Relaxed structures from a DFT study of the asymmetric 48.2° grain boundary (5 -7 1)/(-1 -1 1) (Σ15) in fluorite AuAl2

They can include metastable forms and reference structures, such as a clean host or a free molecule. Learned potentials proposed many of the starting structures, and made any amorphous part.

A form of the boundary (88 Al and 44 Au atoms), relaxed in r2SCAN:
132
Lattice="7.3633 0 0.0035 3.6816 10.628 0.0031 -0.0487 2.8702 30.5793" pbc="T T T"
Al 4.319 4.478 0.167
Au 6.769 3.597 0.349
Al 1.871 2.769 0.522
Al 6.742 1.052 0.884
Au 1.844 0.216 1.028
Al 7.975 9.99 1.224
Al 5.471 8.305 1.578
Au 7.932 7.45 1.735
Al 3.042 6.616 1.902
Al 8.01 4.896 2.224
Au 3.114 4.071 2.426
Al 5.557 3.162 2.608
Al 3.096 1.514 2.897
Au 5.519 0.601 3.166
Al 4.307 10.438 3.291
Al 9.099 8.685 3.693
Au 4.208 7.896 3.841
Al 6.693 7.009 3.969
Al 4.367 5.338 4.303
Au 6.832 4.465 4.467
Al 1.925 3.713 4.697
Al 6.811 1.928 4.986
Au 1.905 1.13 5.146
Al 7.99 10.796 5.41
Al 5.437 9.226 5.688
Au 7.738 8.149 6.049
Al 2.971 7.542 6.083
Al 8.069 5.597 6.529
Al 5.702 4.004 6.735
Au 3.273 5.086 6.694
Al 3.322 2.457 6.805
Au 5.712 1.487 7.271
Al 0.988 0.88 7.496
Al 5.661 6.626 7.501
Al 9.105 9.558 7.64
Au 4.277 8.862 7.976
Al 3.068 6.632 9.104
Al 6.808 8.837 9.14
Al 6.732 4.626 9.186
Al 3.016 2.453 9.349
Al 10.335 11.067 9.533
Au 1.793 4.62 10.003
Au 5.487 10.918 10.035
Au 5.453 2.56 10.149
Au 5.528 6.785 10.101
Au 9.217 8.823 10.119
Al 0.586 2.515 10.929
Al 4.246 4.682 10.908
Al 7.979 6.738 10.92
Al 7.908 10.99 10.975
Al 4.282 8.832 11.07
Al 5.495 2.498 12.721
Al 1.828 4.631 12.667
Al 5.504 6.764 12.701
Al 9.192 8.873 12.72
Al 5.498 10.983 12.693
Au 0.605 2.501 13.505
Au 4.266 4.632 13.515
Au 7.963 6.749 13.534
Au 7.953 11 13.549
Au 4.275 8.883 13.617
Al 3.052 2.505 14.434
Al 6.728 4.624 14.382
Al 3.048 6.754 14.433
Al 6.735 8.876 14.454
Al 10.407 11.016 14.454
Al 0.604 2.486 16.125
Al 4.275 4.626 16.125
Al 7.963 6.748 16.146
Al 7.959 10.997 16.145
Al 4.282 8.879 16.197
Au 3.057 2.502 17.03
Au 6.735 4.619 16.962
Au 3.047 6.753 17.045
Au 6.745 8.87 17.064
Au 10.406 11.001 17.074
Al 5.513 2.519 17.886
Al 1.819 4.629 17.859
Al 5.506 6.738 17.878
Al 9.183 8.871 17.912
Al 5.515 11.004 17.858
Al 6.728 4.67 19.509
Al 3.102 2.512 19.604
Al 3.032 6.764 19.659
Al 6.765 8.82 19.671
Al 10.424 10.987 19.65
Au 5.557 10.942 20.43
Au 5.523 2.584 20.544
Au 1.794 4.679 20.46
Au 5.483 6.717 20.478
Au 9.217 8.883 20.576
Al 0.675 2.435 21.046
Al 7.995 11.049 21.23
Al 4.202 4.665 21.439
Al 4.279 8.876 21.393
Al 7.942 6.87 21.475
Au 6.733 4.64 22.603
Al 1.906 3.944 22.938
Al 5.349 6.877 23.078
Al 10.022 12.622 23.083
Au 5.299 12.015 23.308
Al 5.309 9.498 23.844
Al 7.689 11.045 23.774
Au 7.737 8.416 23.885
Al 2.942 7.905 24.05
Au 3.273 5.353 24.53
Al 8.04 5.961 24.496
Al 5.573 4.276 24.89
Al 3.021 2.706 25.169
Au 9.106 12.372 25.433
Al 4.199 11.574 25.593
Al 9.085 9.789 25.882
Au 4.179 9.037 26.112
Al 6.643 8.165 26.276
Al 4.318 6.493 26.61
Au 6.803 5.607 26.737
Al 1.912 4.817 26.886
Al 6.703 3.064 27.288
Au 5.491 12.901 27.413
Al 7.915 11.988 27.682
Al 5.453 10.34 27.971
Au 7.897 9.431 28.153
Al 3 8.606 28.355
Al 7.969 6.886 28.677
Au 3.078 6.052 28.844
Al 5.54 5.198 29.001
Al 3.035 3.513 29.355
Au 9.167 13.287 29.551
Al 4.269 12.45 29.695
Al 9.14 10.734 30.057
Au 4.242 9.906 30.23
Al 6.692 9.024 30.412
